Relaxed point defects in Ga2SiSe (I-42d)

Each is one defect in a periodic cell, named by the atoms that it adds and removes. Nearby atoms may have rearranged, and its site needn't be the most stable one. Unless it was free, the lattice is the bulk crystal's, which may come from another functional.

One interstitial Cu atom (CuGa64Se32Si32, atomic moments summing to 0.5 μB), relaxed in r2SCAN:
129
Lattice="11.3582 11.3582 0 -11.3582 11.3582 0 0 11.3582 11.4806" pbc="T T T"
Se -2.826 2.835 0.001
Si -5.665 5.68 0.002
Si 0.01 5.68 0.001
Se -2.823 8.517 0
Se 2.85 8.516 0
Si 0.01 11.365 0.002
Se -8.504 14.193 0.001
Se 2.856 14.196 0.014
Ga -1.257 4.26 1.436
Ga -4.398 7.102 1.435
Ga 1.276 7.102 1.435
Ga -6.922 9.95 1.436
Ga -1.256 9.942 1.436
Ga 4.422 9.945 1.428
Ga -10.079 12.779 1.432
Ga -4.399 12.783 1.435
Ga 1.281 12.779 1.437
Ga 6.953 12.775 1.43
Ga -6.939 15.621 1.439
Ga -1.243 15.595 1.425
Ga 4.44 15.606 1.436
Ga -4.416 18.459 1.436
Ga 1.383 18.457 1.429
Ga -1.236 21.309 1.446
Cu -1.278 18.439 1.469
Se -2.832 5.675 2.87
Si -5.665 8.524 2.872
Si 0.01 8.523 2.871
Si 5.685 8.528 2.872
Se -8.514 11.349 2.863
Se -2.831 11.358 2.868
Se 2.847 11.354 2.87
Si -11.348 14.198 2.87
Si -5.688 14.186 2.87
Si 0.022 14.2 2.88
Si 5.697 14.193 2.872
Se -8.515 17.033 2.872
Se -2.869 16.987 2.907
Se 2.886 17.011 2.894
Si 0.054 19.875 2.867
Se -2.83 22.705 2.865
Ga -1.411 7.255 4.306
Ga -4.246 9.788 4.307
Ga 1.429 9.79 4.304
Ga -7.099 12.918 4.308
Ga -1.414 12.936 4.305
Ga 4.27 12.93 4.305
Ga -9.929 15.46 4.307
Ga 1.442 15.462 4.311
Ga 7.109 15.464 4.305
Ga -7.093 18.611 4.304
Ga -1.387 18.612 4.33
Ga 4.285 18.606 4.314
Ga -4.248 21.145 4.301
Ga 1.457 21.156 4.33
Ga -1.41 24.287 4.305
Ga -4.304 15.409 4.356
Si -2.828 8.526 5.744
Si 2.848 8.527 5.74
Se 0.012 11.362 5.737
Si 2.855 14.199 5.746
Se -11.347 17.033 5.739
Se 0.019 17.024 5.747
Se 5.698 17.034 5.743
Si -2.832 19.883 5.739
Si 2.855 19.867 5.748
Se -5.66 22.712 5.737
Se 0.008 22.708 5.739
Se 5.683 22.706 5.742
Si -2.831 25.559 5.738
Si 2.844 25.552 5.744
Si -2.834 14.189 5.757
Se -5.684 17.033 5.753
Ga -1.565 9.953 7.174
Ga -4.105 12.772 7.18
Ga 1.582 12.78 7.172
Ga -7.255 15.612 7.185
Ga -1.563 15.611 7.183
Ga 4.122 15.622 7.178
Ga -9.777 18.462 7.169
Ga -4.093 18.451 7.172
Ga 1.587 18.455 7.185
Ga 7.26 18.466 7.176
Ga -7.237 21.301 7.172
Ga -1.559 21.297 7.178
Ga 4.098 21.294 7.173
Ga -4.093 24.138 7.175
Ga 1.574 24.133 7.176
Ga -1.569 26.979 7.17
Se 0.012 8.528 8.6
Si -2.841 11.365 8.609
Se -5.674 14.195 8.611
Se 0.006 14.187 8.613
Si -2.826 17.039 8.613
Si 2.852 17.037 8.617
Si 8.522 17.042 8.609
Si -8.515 17.052 8.613
Se -5.664 19.873 8.604
Se 0.009 19.872 8.611
Se 5.665 19.877 8.591
Si -8.501 22.726 8.605
Si -2.828 22.718 8.611
Si 2.846 22.723 8.611
Se -5.666 25.553 8.61
Se -0.004 25.551 8.6
Ga -1.419 12.62 10.044
Ga -4.247 15.768 10.045
Ga 1.431 15.766 10.047
Ga -7.075 18.3 10.036
Ga -1.407 18.304 10.047
Ga 4.27 18.312 10.044
Ga -9.92 21.457 10.033
Ga -4.246 21.451 10.046
Ga 1.43 21.453 10.047
Ga 7.056 21.467 9.998
Ga -7.084 23.987 10.044
Ga -1.407 23.982 10.042
Ga 4.263 23.99 10.047
Ga -4.25 27.132 10.046
Ga 1.439 27.099 10.037
Ga -1.387 29.661 10.015
Si 5.684 17.039 11.479
Se -8.473 19.898 11.456
Se 8.508 19.894 11.451
Si -11.342 22.717 11.471
Si -5.665 22.726 11.479
Si 5.678 22.73 11.471
Se -2.827 25.555 11.475
Si 0.042 28.416 11.479

One interstitial P atom (Ga24PSe12Si12, charge -3), relaxed in r2SCAN:
49
Lattice="2.8395 -8.5186 -5.7403 2.8395 8.5186 -5.7403 8.5186 -2.8395 5.7403" pbc="T T T"
Si 5.847 -2.961 -8.646
Se 8.518 0.033 -8.536
Si 5.571 2.882 -8.533
Ga 4.315 -4.068 -7.232
Ga 7.076 -1.567 -7.174
Ga 4.104 1.53 -7.19
Se 5.565 -0.064 -5.857
Se 5.626 -5.686 -5.687
Si 2.896 8.455 -5.717
Si 8.368 -2.75 -5.585
Se 11.326 0.003 -5.643
Si 8.45 2.885 -5.638
Se 5.731 5.714 -5.625
Si 2.996 2.796 -5.525
Ga 7.22 1.24 -4.465
Ga 4.018 -1.429 -4.346
Ga 4.005 -7.115 -4.191
Ga 7.144 -4.255 -4.195
Ga 9.793 -1.465 -4.148
Ga 4.379 3.992 -4.025
Ga 9.435 3.641 -3.571
Se 11.392 -2.888 -2.917
Si 8.384 -0.072 -2.889
Si 2.954 0.151 -2.916
Se 5.559 -2.836 -2.812
Si 8.464 -5.623 -2.734
Se 5.969 2.773 -2.654
Si 8.503 5.673 -2.742
Ga 9.3 1.863 -1.911
Ga 1.58 -1.122 -1.472
Ga 9.911 -4.224 -1.414
Ga 7.053 -1.25 -1.391
Ga 4.335 1.33 -1.393
Ga 9.943 -10.13 -1.338
Ga 7.054 -6.891 -1.289
Ga 4.185 -4.41 -1.343
Ga 7.023 4.61 -1.215
P 11.337 1.82 -0.906
Si 11.349 -5.671 -0.128
Se 8.448 -2.722 -0.028
Si 5.648 0.001 0.08
Se 8.255 2.927 0.168
Ga 10.664 3.442 0.732
Ga 10.141 -7.026 1.402
Ga 9.991 -1.388 1.425
Ga 4.444 -1.458 1.514
Ga 6.826 1.444 1.559
Se 9.091 -4.948 2.195
Se 8.469 0.021 2.928

One interstitial P atom (Ga24PSe12Si12, charge -1), loosely relaxed in r2SCAN:
49
Lattice="2.8395 -8.5186 -5.7403 2.8395 8.5186 -5.7403 8.5186 -2.8395 5.7403" pbc="T T T"
Si 5.648 -2.875 -8.7
Si 5.667 2.833 -8.609
Ga 7.47 -1.93 -7.6
Ga 4.268 1.526 -7.201
Ga 4.275 -4.041 -7.14
Si 8.677 -2.997 -5.76
Se 5.642 5.671 -5.754
Se 5.648 -5.649 -5.722
Si 2.839 -2.773 -5.717
Si 14.11 -2.823 -5.708
Si 8.44 2.839 -5.737
Se 6.977 -0.859 -5.602
P 5.172 0.491 -5.322
Ga 4.032 4.214 -4.38
Ga 4.082 -7.094 -4.322
Ga 7.251 -4.261 -4.318
Ga 3.97 -1.257 -4.257
Ga 9.691 -1.349 -4.339
Ga 12.865 -4.197 -4.237
Ga 7.02 1.586 -4.24
Se 5.751 -8.527 -3.031
Se 5.641 -2.786 -2.924
Se 11.294 -2.816 -2.852
Si 8.446 0.13 -2.925
Se 11.342 2.827 -2.872
Si 8.467 -5.68 -2.843
Si 2.7 0.021 -2.744
Se 5.592 3.007 -2.733
Ga 9.921 -10.062 -1.458
Ga 4.273 -4.373 -1.482
Ga 7.118 -1.236 -1.5
Ga 7.031 -6.958 -1.418
Ga 9.91 -4.41 -1.429
Ga 1.315 -1.282 -1.354
Ga 9.91 1.237 -1.423
Ga 4.226 1.302 -1.426
Ga 7.284 4.349 -1.394
Si 11.335 -0.056 -0.069
Si 5.699 0.011 -0.06
Se 8.494 -8.496 -0.021
Se 8.495 -2.824 -0.024
Se 8.58 2.776 0.045
Ga 4.454 -1.44 1.344
Ga 10.105 -7.089 1.422
Ga 6.942 -4.282 1.395
Ga 6.898 1.426 1.446
Ga 10.066 -1.403 1.455
Si 5.71 -2.839 2.823
Se 8.499 0.05 2.889

One interstitial P atom (Ga24PSe12Si12, charge +1), loosely relaxed in r2SCAN:
49
Lattice="2.8395 -8.5186 -5.7403 2.8395 8.5186 -5.7403 8.5186 -2.8395 5.7403" pbc="T T T"
Si 5.681 -0.001 -11.411
Si 5.383 -2.849 -8.591
Se 8.506 -0.016 -8.631
Si 5.645 2.878 -8.592
Ga 7.083 -1.681 -7.308
Ga 4.118 -4.182 -7.101
Ga 4.236 1.691 -7.081
Si 8.497 -2.872 -5.812
Se 5.595 -0.072 -5.843
Se 5.627 -5.675 -5.728
Se 11.348 -0.025 -5.738
P 2.951 4.831 -4.912
Ga 7.202 1.328 -4.461
Ga 9.713 -1.4 -4.38
Ga 4.083 -7.082 -4.266
Ga 7.253 -4.267 -4.348
Ga 4.051 -1.42 -4.319
Ga 5.024 4.429 -4.306
Ga 12.789 -4.035 -4.143
Se 5.695 -2.831 -2.969
Si 8.384 -0.054 -2.978
Si 8.51 -5.668 -2.892
Si 2.746 -0.056 -2.85
Se 11.212 -2.673 -2.785
Se 5.783 2.728 -2.837
Se 11.28 2.797 -2.845
Ga 4.398 -4.445 -1.565
Ga 9.771 1.208 -1.566
Ga 7.127 -6.989 -1.454
Ga 7.044 -1.295 -1.462
Ga 9.944 -10.13 -1.386
Ga 9.884 -4.388 -1.433
Ga 1.361 -1.353 -1.353
Ga 4.131 1.224 -1.399
Ga 7.16 4.415 -1.408
Se 3.272 -2.653 -0.158
Si 5.693 -5.73 -0.048
Si 11.271 -5.669 0.02
Se 8.421 -2.874 -0.008
Si 11.072 -0.063 0.031
Si 5.747 0.11 -0.039
Se 8.555 2.9 0.004
Ga 6.898 -4.306 1.43
Ga 6.99 1.526 1.389
Ga 10.024 -7.084 1.463
Ga 9.918 -1.508 1.507
Ga 4.595 -1.249 1.52
Si 5.712 -2.844 2.875
Se 8.429 -0.016 2.89

One interstitial P atom (Ga24PSe12Si12, charge -2, atomic moments summing to 0.5 μB), relaxed in r2SCAN:
49
Lattice="2.8395 -8.5186 -5.7403 2.8395 8.5186 -5.7403 8.5186 -2.8395 5.7403" pbc="T T T"
Si 5.814 -2.943 -8.629
Se 8.536 0.008 -8.539
Si 5.6 2.876 -8.522
Ga 4.31 -4.078 -7.211
Ga 7.077 -1.567 -7.172
Ga 4.106 1.544 -7.192
Se 5.555 -0.06 -5.858
Se 5.635 -5.686 -5.681
Se 11.347 -0.006 -5.651
Si 8.435 2.826 -5.664
Si 2.903 8.463 -5.699
Si 8.377 -2.75 -5.588
Se 5.733 5.706 -5.625
Si 2.96 2.8 -5.543
Ga 7.154 1.255 -4.464
Ga 4.031 -1.429 -4.332
Ga 4.032 -7.12 -4.18
Ga 7.155 -4.255 -4.197
Ga 9.819 -1.456 -4.169
Ga 4.332 4.026 -4.036
Ga 9.507 3.751 -3.725
Se 11.385 -2.877 -2.903
Si 8.364 -0.062 -2.941
Si 2.952 0.154 -2.92
Se 5.587 -2.817 -2.806
Si 8.466 -5.623 -2.733
Se 5.924 2.775 -2.681
Si 8.512 5.662 -2.712
Ga 9.309 1.786 -1.842
Ga 1.59 -1.1 -1.453
Ga 9.913 -4.235 -1.407
Ga 7.068 -1.231 -1.375
Ga 4.317 1.324 -1.382
Ga 9.971 -10.126 -1.331
Ga 7.074 -6.928 -1.307
Ga 4.208 -4.381 -1.349
Ga 7.002 4.583 -1.235
P 11.346 1.867 -0.885
Si 11.355 -5.666 -0.111
Se 8.427 -2.736 -0.023
Si 5.644 -0.002 0.084
Se 8.239 2.917 0.152
Ga 10.631 3.478 0.761
Ga 10.164 -7.051 1.4
Ga 9.973 -1.393 1.431
Ga 4.455 -1.485 1.505
Ga 6.814 1.427 1.574
Se 9.077 -4.982 2.218
Se 8.468 0.021 2.932

One interstitial P atom (Ga24PSe12Si12, atomic moments summing to 0.6 μB), loosely relaxed in r2SCAN:
49
Lattice="2.8395 -8.5186 -5.7403 2.8395 8.5186 -5.7403 8.5186 -2.8395 5.7403" pbc="T T T"
Si 5.321 -2.91 -8.637
Si 5.628 2.87 -8.59
Ga 7.139 -1.832 -7.429
Ga 4.085 -4.21 -7.102
Ga 4.256 1.662 -7.054
Si 8.52 -2.918 -5.82
Se 5.613 -0.085 -5.839
Si 8.479 2.794 -5.785
Se 5.616 -5.697 -5.741
Si 14.171 -2.853 -5.696
Se 11.318 -0.024 -5.747
P 3.238 4.77 -4.831
Ga 7.227 -4.272 -4.364
Ga 9.705 -1.428 -4.379
Ga 7.163 1.344 -4.411
Ga 4.05 -7.078 -4.291
Ga 4.05 -1.405 -4.337
Ga 12.782 -4.084 -4.183
Ga 5.31 5.002 -3.809
Se 5.685 -2.843 -2.982
Si 8.409 -0.05 -2.975
Se 5.648 -8.524 -2.914
Si 8.486 -5.673 -2.899
Si 2.731 -0.04 -2.878
Se 11.26 2.804 -2.864
Si 8.455 5.632 -2.866
Se 11.219 -2.695 -2.796
Se 5.733 2.665 -2.824
Ga 7.085 -6.974 -1.455
Ga 4.329 -4.406 -1.532
Ga 7.049 -1.295 -1.478
Ga 9.804 1.204 -1.534
Ga 9.879 -10.161 -1.397
Ga 9.872 -4.395 -1.443
Ga 1.35 -1.338 -1.394
Ga 4.167 1.198 -1.427
Ga 7.112 4.274 -1.416
Se 3.288 -2.522 -0.306
Si 11.259 -5.674 0.019
Se 8.423 -2.867 -0.005
Si 11.145 -0.014 0.045
Si 5.758 0.1 -0.035
Se 8.578 2.86 0.007
Ga 6.861 -4.297 1.414
Ga 6.987 1.522 1.388
Ga 10.008 -7.093 1.46
Ga 9.943 -1.464 1.479
Ga 4.582 -1.247 1.493
Se 8.39 -0.044 2.884

One interstitial C atom (CGa24Se12Si12, charge +2), loosely relaxed in r2SCAN:
49
Lattice="2.8395 -8.5186 -5.7403 2.8395 8.5186 -5.7403 8.5186 -2.8395 5.7403" pbc="T T T"
Si 5.684 -0.013 -11.42
Si 5.406 -3.09 -8.758
Se 8.481 -0.028 -8.608
Si 5.645 2.857 -8.562
Ga 7.033 -1.74 -7.366
Ga 4.032 -4.211 -7.124
Ga 4.233 1.741 -6.984
Si 8.449 -2.849 -5.773
Se 5.634 -0.071 -5.825
Se 5.59 -5.666 -5.743
Se 11.345 -0.017 -5.705
Ga 7.302 1.286 -4.413
Ga 4.94 4.292 -4.385
Ga 7.201 -4.27 -4.335
Ga 12.804 -4.175 -4.277
Ga 9.785 -1.464 -4.324
Ga 4.069 -1.406 -4.342
C 3.028 4.27 -4.332
Ga 4.071 -7.102 -4.241
Si 8.467 -5.673 -2.885
Se 5.667 -2.806 -2.944
Si 8.508 -0.089 -2.877
Si 2.772 0.003 -2.915
Si 8.526 5.678 -2.857
Se 11.325 -2.76 -2.769
Se 5.822 2.726 -2.83
Se 11.3 2.834 -2.829
Ga 4.378 -4.434 -1.546
Ga 9.881 -4.402 -1.454
Ga 9.77 1.372 -1.467
Ga 7.108 -6.995 -1.43
Ga 1.356 -1.261 -1.446
Ga 7.034 -1.286 -1.444
Ga 4.122 1.275 -1.424
Ga 7.105 4.456 -1.415
Ga 9.885 -10.133 -1.347
Se 3.091 -2.706 -0.135
Si 5.663 0.072 -0.052
Si 5.687 -5.715 -0.026
Si 11.258 -5.656 0.024
Se 8.414 -2.875 -0.026
Se 8.468 2.899 0.024
Si 11.084 0.138 0.225
Ga 6.897 -4.291 1.444
Ga 6.892 1.47 1.412
Ga 10.051 -7.105 1.479
Ga 9.837 -1.486 1.49
Ga 4.509 -1.291 1.513
Se 8.351 -0.036 2.888

One interstitial C atom (CGa24Se12Si12, charge +4), loosely relaxed in r2SCAN:
49
Lattice="2.8395 -8.5186 -5.7403 2.8395 8.5186 -5.7403 8.5186 -2.8395 5.7403" pbc="T T T"
Si 5.429 -3.02 -8.779
Se 8.467 0.009 -8.615
Ga 7.078 -1.662 -7.34
Ga 4.104 -4.291 -7.12
Ga 4.288 1.656 -7.081
Si 8.467 -2.871 -5.762
Se 5.671 -0.041 -5.809
Si 2.843 -8.49 -5.731
Se 5.633 -5.706 -5.737
Se 11.328 0.019 -5.729
Ga 7.329 1.356 -4.399
Ga 4.857 4.242 -4.36
Ga 4.043 -7.093 -4.261
Ga 7.204 -4.283 -4.341
Ga 12.798 -4.114 -4.348
Ga 4.128 -1.437 -4.342
Ga 9.784 -1.433 -4.348
C 2.907 4.285 -4.325
Si 8.497 -5.676 -2.9
Si 2.792 -5.594 -2.85
Se 5.692 -2.822 -2.921
Si 8.514 -0.06 -2.882
Si 2.85 -0.023 -2.908
Se 11.322 -2.747 -2.799
Se 5.816 2.736 -2.817
Ga 9.763 1.479 -1.555
Ga 4.34 -4.4 -1.517
Ga 9.93 -4.412 -1.49
Ga 1.362 -1.235 -1.471
Ga 7.124 4.478 -1.483
Ga 9.873 -10.084 -1.376
Ga 7.115 -6.944 -1.442
Ga 7.084 -1.306 -1.443
Ga 4.177 1.254 -1.419
Se 3.006 -2.722 -0.101
Si 5.707 0.055 -0.056
Si 5.692 -5.663 -0.036
Si 11.334 -5.65 -0.021
Se 8.513 -2.853 -0.042
Se 8.471 2.938 0.009
Si 11.098 0.218 0.155
Ga 10.037 -7.074 1.409
Ga 6.934 -4.218 1.394
Ga 6.925 1.463 1.39
Ga 9.923 -1.501 1.526
Ga 4.454 -1.286 1.461
Si 5.693 -2.786 2.844
Se 8.474 -5.614 2.856
Se 8.419 -0.021 2.857

One interstitial C atom (CGa24Se12Si12), loosely relaxed in r2SCAN:
49
Lattice="2.8395 -8.5186 -5.7403 2.8395 8.5186 -5.7403 8.5186 -2.8395 5.7403" pbc="T T T"
Si 5.61 -2.892 -8.631
Se 8.457 0.006 -8.577
Si 5.599 2.785 -8.513
Ga 7.034 -1.612 -7.179
Ga 4.221 -4.121 -7.131
Ga 4.297 1.416 -7.043
Si 8.429 -2.888 -5.766
Se 5.654 -5.698 -5.711
Si 14.166 -2.822 -5.687
Se 11.328 -0.03 -5.704
Si 8.51 2.796 -5.686
Se 5.63 5.637 -5.686
Se 5.789 -0.079 -5.581
Ga 3.881 4.172 -4.459
Ga 9.739 -1.497 -4.367
Ga 7.23 -4.321 -4.283
Ga 4.053 -7.075 -4.249
Ga 12.889 -4.191 -4.207
Ga 4.118 -1.475 -4.242
Ga 7.454 1.373 -4.074
Se 5.593 2.833 -2.961
Si 8.514 -5.731 -2.85
Se 5.626 -2.963 -2.828
Se 11.318 -2.872 -2.827
Si 2.916 -0.038 -2.775
Si 8.723 -0.226 -2.641
Ga 6.946 4.478 -1.55
Ga 9.904 -10.107 -1.405
Ga 7.083 -6.973 -1.401
Ga 4.195 -4.485 -1.354
Ga 9.909 -4.445 -1.4
Ga 7.027 -1.363 -1.447
C 9.99 0.233 -1.435
Ga 4.3 1.318 -1.415
Ga 9.93 2.089 -1.434
Ga 1.503 -1.189 -1.295
Si 11.129 -0.261 -0.14
Se 8.509 -2.841 0.017
Si 5.673 -0.015 -0.008
Si 11.327 -5.698 0.055
Se 8.346 3.075 0.064
Ga 6.881 -4.143 1.349
Ga 4.353 -1.374 1.448
Ga 10.061 -7.148 1.493
Ga 6.938 1.345 1.467
Ga 10.091 -1.509 1.576
Se 8.604 -5.39 2.78
Si 5.632 -2.797 2.859
Se 8.505 -0.04 2.915

One interstitial C atom (CGa24Se12Si12, charge -2), loosely relaxed in r2SCAN:
49
Lattice="2.8395 -8.5186 -5.7403 2.8395 8.5186 -5.7403 8.5186 -2.8395 5.7403" pbc="T T T"
Si 5.349 -3.167 -8.783
Se 8.489 -0.044 -8.664
Si 5.607 2.835 -8.574
Ga 7.312 -2.13 -7.677
Ga 4.069 -4.111 -7.077
Ga 4.219 1.784 -6.896
Si 8.51 -2.919 -5.787
Se 5.573 -0.022 -5.787
Si 8.45 2.792 -5.791
Se 5.595 -5.676 -5.715
Si 14.138 -2.888 -5.686
Se 11.312 -0.036 -5.744
Ga 7.188 1.288 -4.414
Ga 4.036 -7.113 -4.281
Ga 7.217 -4.27 -4.335
Ga 9.729 -1.474 -4.327
Ga 4.027 -1.337 -4.326
C 3.222 4.26 -4.269
Ga 12.834 -4.198 -4.143
Ga 5.029 4.813 -3.812
Se 5.648 -2.808 -2.962
Si 8.472 -0.042 -2.951
Si 8.482 -5.684 -2.884
Si 2.72 0.055 -2.902
Se 11.253 2.848 -2.878
Si 8.419 5.619 -2.882
Se 5.819 2.591 -2.766
Se 11.268 -2.694 -2.729
Ga 7.061 -6.984 -1.458
Ga 4.292 -4.392 -1.54
Ga 1.348 -1.253 -1.458
Ga 7.036 -1.239 -1.486
Ga 9.854 1.225 -1.487
Ga 9.874 -10.194 -1.434
Ga 9.847 -4.377 -1.424
Ga 4.167 1.237 -1.43
Ga 7.095 4.276 -1.402
Se 3.066 -2.656 -0.255
Se 8.383 -2.842 -0.019
Si 5.684 0.067 -0.02
Se 8.557 2.839 0.03
Si 11.215 -5.634 0.068
Si 11.205 0.281 0.206
Ga 6.841 -4.289 1.4
Ga 4.49 -1.354 1.423
Ga 9.972 -1.366 1.385
Ga 6.962 1.47 1.408
Ga 10 -7.1 1.48
Se 8.38 -0.04 2.919

One interstitial C atom (CGa24Se12Si12, charge -1, atomic moments summing to 0.5 μB), loosely relaxed in r2SCAN:
49
Lattice="2.8395 -8.5186 -5.7403 2.8395 8.5186 -5.7403 8.5186 -2.8395 5.7403" pbc="T T T"
Si 5.683 -0.004 -11.437
Si 5.661 -2.913 -8.638
Se 8.465 -0.028 -8.556
Si 5.616 2.764 -8.516
Ga 4.257 -4.159 -7.176
Ga 6.962 -1.586 -7.141
Ga 4.223 1.406 -7.103
Se 5.672 -5.732 -5.727
Si 8.374 -2.833 -5.716
Se 11.326 -0.051 -5.669
Se 5.66 -0.05 -5.699
Si 8.505 2.783 -5.651
Se 5.681 5.68 -5.714
Ga 3.934 4.238 -4.506
Ga 7.221 -4.332 -4.262
Ga 4.094 -1.458 -4.343
Ga 9.762 -1.546 -4.3
Ga 4.082 -7.103 -4.242
Ga 12.929 -4.256 -4.241
Ga 7.723 1.668 -3.712
Si 2.922 -0.003 -2.854
Se 5.639 2.89 -2.902
Si 8.471 -5.775 -2.822
Se 5.606 -2.958 -2.832
Se 11.333 -2.929 -2.846
Si 8.503 5.681 -2.841
Si 8.716 -0.302 -2.605
Ga 9.355 2.235 -1.897
Ga 4.33 1.295 -1.461
Ga 9.919 -10.115 -1.385
Ga 7.048 -6.994 -1.356
Ga 9.917 -4.501 -1.417
Ga 7.039 -1.446 -1.399
Ga 1.509 -1.185 -1.375
C 9.891 0.395 -1.385
Ga 6.963 4.527 -1.433
Ga 4.203 -4.508 -1.337
Si 11.133 -0.131 -0.189
Si 11.349 -5.767 0.009
Se 8.548 -2.897 0.026
Si 5.688 -0.033 -0.012
Se 8.313 3.095 0.209
Ga 6.956 -4.251 1.445
Ga 10.108 -7.154 1.488
Ga 10.097 -1.483 1.472
Ga 4.401 -1.392 1.482
Ga 6.929 1.363 1.471
Se 8.712 -5.487 2.806
Se 8.504 -0.052 2.889

One interstitial C atom (CGa24Se12Si12, charge +1, atomic moments summing to 0.5 μB), loosely relaxed in r2SCAN:
49
Lattice="2.8395 -8.5186 -5.7403 2.8395 8.5186 -5.7403 8.5186 -2.8395 5.7403" pbc="T T T"
Si 5.657 0.028 -11.427
Si 5.624 -2.899 -8.619
Se 8.462 0 -8.569
Si 5.631 2.8 -8.518
Ga 7.032 -1.596 -7.17
Ga 4.234 -4.146 -7.138
Ga 4.303 1.423 -7.085
Se 5.665 -5.703 -5.713
Si 2.824 -2.876 -5.695
Si 8.424 -2.862 -5.739
Se 11.329 -0.03 -5.695
Si 8.507 2.792 -5.688
Se 5.631 5.651 -5.702
Se 5.759 -0.048 -5.593
Ga 3.906 4.202 -4.462
Ga 7.229 -4.319 -4.277
Ga 4.112 -1.471 -4.256
Ga 9.791 -1.526 -4.332
Ga 4.081 -7.08 -4.245
Ga 12.922 -4.199 -4.209
Ga 7.42 1.4 -4.078
Se 5.601 2.857 -2.953
Si 8.508 -5.737 -2.849
Se 5.637 -2.933 -2.83
Se 11.333 -2.888 -2.824
Si 2.907 -0.02 -2.804
Si 8.694 -0.228 -2.65
Ga 6.947 4.504 -1.535
Ga 9.905 -10.107 -1.401
Ga 7.081 -6.98 -1.396
Ga 9.924 -4.472 -1.409
Ga 7.026 -1.391 -1.403
C 9.949 0.243 -1.407
Ga 4.292 1.327 -1.432
Ga 9.907 2.132 -1.425
Ga 4.207 -4.464 -1.348
Ga 1.498 -1.179 -1.308
Si 11.141 -0.259 -0.133
Se 8.497 -2.887 0.008
Si 5.656 -0.013 -0.02
Se 8.345 3.065 0.088
Ga 6.866 -4.168 1.374
Ga 4.343 -1.375 1.447
Ga 10.077 -7.163 1.475
Ga 10.03 -1.551 1.533
Ga 6.923 1.333 1.471
Se 8.602 -5.429 2.784
Si 5.632 -2.79 2.862
Se 8.502 -0.043 2.896

One interstitial C atom (CGa24Se12Si12, charge +3, atomic moments summing to 0.6 μB), relaxed in r2SCAN:
49
Lattice="2.8395 -8.5186 -5.7403 2.8395 8.5186 -5.7403 8.5186 -2.8395 5.7403" pbc="T T T"
Si 5.681 0.003 -11.437
Si 5.408 -3.069 -8.772
Se 8.471 -0.019 -8.603
Si 5.633 2.876 -8.566
Ga 7.046 -1.712 -7.354
Ga 4.07 -4.255 -7.108
Ga 4.248 1.699 -7.015
Si 8.45 -2.869 -5.758
Se 5.642 -0.064 -5.807
Se 5.607 -5.689 -5.727
Se 11.334 -0.013 -5.71
Ga 7.303 1.314 -4.399
Ga 4.898 4.26 -4.352
Ga 7.194 -4.281 -4.322
Ga 12.797 -4.145 -4.302
Ga 9.781 -1.458 -4.327
Ga 4.083 -1.424 -4.338
C 2.97 4.259 -4.328
Ga 4.054 -7.105 -4.24
Si 8.477 -5.68 -2.879
Se 5.664 -2.821 -2.929
Si 8.501 -0.084 -2.876
Si 2.803 -0.014 -2.901
Se 11.319 -2.76 -2.774
Se 5.811 2.723 -2.803
Se 11.302 2.854 -2.845
Ga 4.356 -4.43 -1.525
Ga 9.896 -4.406 -1.458
Ga 9.757 1.413 -1.503
Ga 9.875 -10.119 -1.355
Ga 7.107 -6.984 -1.426
Ga 1.352 -1.259 -1.448
Ga 7.043 -1.302 -1.444
Ga 4.139 1.257 -1.406
Ga 7.114 4.462 -1.439
Se 3.039 -2.73 -0.112
Si 5.685 -5.701 -0.023
Si 11.285 -5.663 0.01
Se 8.447 -2.867 -0.026
Si 5.678 0.056 -0.044
Se 8.464 2.908 0.028
Si 11.082 0.155 0.191
Ga 6.909 -4.269 1.432
Ga 6.9 1.462 1.411
Ga 10.04 -7.107 1.453
Ga 9.867 -1.505 1.518
Ga 4.468 -1.3 1.49
Si 5.685 -2.819 2.868
Se 8.383 -0.032 2.882

One interstitial B atom (BGa24Se12Si12, charge +3), loosely relaxed in r2SCAN:
49
Lattice="2.8395 -8.5186 -5.7403 2.8395 8.5186 -5.7403 8.5186 -2.8395 5.7403" pbc="T T T"
Si 5.681 -2.769 -8.578
Si 5.717 2.795 -8.582
Ga 4.333 -4.129 -7.165
Ga 7.099 -1.531 -7.142
Ga 4.297 1.589 -7.122
Se 5.741 -5.73 -5.77
Si 2.881 -8.474 -5.708
Si 2.89 -2.936 -5.72
Si 8.49 -2.796 -5.688
Se 5.69 0.016 -5.684
Si 8.581 2.805 -5.698
Si 2.897 2.869 -5.694
Se 11.332 -0.022 -5.619
Ga 7.301 -4.367 -4.363
Ga 4.179 -7.094 -4.283
Ga 4.114 -1.441 -4.332
Ga 7.144 1.516 -4.285
Ga 4.114 4.388 -4.302
Ga 12.952 -4.137 -4.229
Ga 9.768 -1.468 -4.2
Se 5.736 -8.535 -2.877
Si 8.522 -5.757 -2.87
Se 5.652 -3.008 -2.93
Si 2.865 -0.043 -2.883
Se 5.685 2.976 -2.855
Se 11.338 -2.797 -2.779
Si 8.447 0.157 -2.708
Ga 4.285 1.343 -1.576
Ga 10.039 -4.538 -1.47
Ga 9.975 -10.049 -1.372
Ga 7.135 -7.024 -1.389
Ga 4.247 -4.495 -1.355
Ga 7.148 -1.87 -1.444
Ga 1.429 -1.23 -1.405
Ga 7.144 4.519 -1.383
B 7.099 0.196 -1.324
Ga 10.041 1.391 -1.301
Se 2.895 -2.797 -0.018
Si 5.726 0.063 -0.015
Se 8.593 2.959 0.049
Se 8.639 -3.005 0.057
Ga 7.14 1.487 1.446
Ga 10.12 -7.141 1.488
Ga 6.986 -4.327 1.516
Ga 4.398 -1.492 1.487
Ga 10.144 -1.378 1.479
Se 8.572 -5.682 2.915
Si 5.777 -2.808 2.889
Se 8.559 0.011 2.877
